Relaxed structures: Im-3m Ta(110) on Fm-3m Ag(110)

3 cells of Ta(110) on 2 of Ag(110), with [1-1-1] along [1-10]; the film is strained by +1.2% and +1.2% in the plane and −1.3% along its normal. The learned potential PET-MAD placed the film on the substrate, for up to three pairs of terminations. DFT then relaxed up to 6 Å on each side of the interface, with the rest of the substrate held and the rest of the film rigid, and the same atoms of each slab alone.

The interface (Ag16Ta15), relaxed in r2SCAN+rVV10:
31
Lattice="2.8869 0 0 0 8.1653 0 0 0 34.56" pbc="T T F"
Ag 1.444 2.042 6.596
Ag 1.444 6.125 6.596
Ag 0.003 0.001 7.919
Ag 0.003 4.084 7.919
Ag 1.448 2.042 9.419
Ag 1.448 6.125 9.419
Ag 0.001 0.001 10.842
Ag 0.001 4.083 10.842
Ag 1.522 2.041 12.174
Ag 1.374 6.126 12.256
Ag 2.749 4.425 13.977
Ag 2.789 7.82 13.98
Ag 1.234 2.041 14.776
Ag 1.266 6.111 16.215
Ag 2.43 0.528 16.655
Ag 0.05 3.539 16.666
Ta 1.241 2.025 18.87
Ta 2.051 4.804 18.901
Ta 0.426 7.416 18.892
Ta 2.212 0.666 21.111
Ta 0.27 3.386 21.112
Ta 1.24 6.111 21.17
Ta 1.241 2.027 23.41
Ta 2.204 4.748 23.41
Ta 0.279 7.47 23.41
Ta 2.208 0.668 25.749
Ta 0.283 3.39 25.749
Ta 1.246 6.112 25.749
Ta 1.251 2.031 27.923
Ta 2.214 4.753 27.923
Ta 0.289 7.474 27.923

The strained slab of Im-3m Ta(110) alone (Ta15), relaxed in r2SCAN+rVV10:
15
Lattice="2.8869 0 0 0 8.1653 0 0 0 22.4" pbc="T T F"
Ta 1.254 2.019 6.701
Ta 2.216 4.74 6.7
Ta 0.292 7.462 6.7
Ta 2.216 0.658 8.903
Ta 0.292 3.379 8.903
Ta 1.254 6.101 8.903
Ta 1.254 2.019 11.2
Ta 2.216 4.74 11.2
Ta 0.292 7.462 11.2
Ta 2.221 0.66 13.54
Ta 0.296 3.382 13.54
Ta 1.258 6.104 13.54
Ta 1.264 2.023 15.714
Ta 2.226 4.745 15.714
Ta 0.302 7.466 15.714
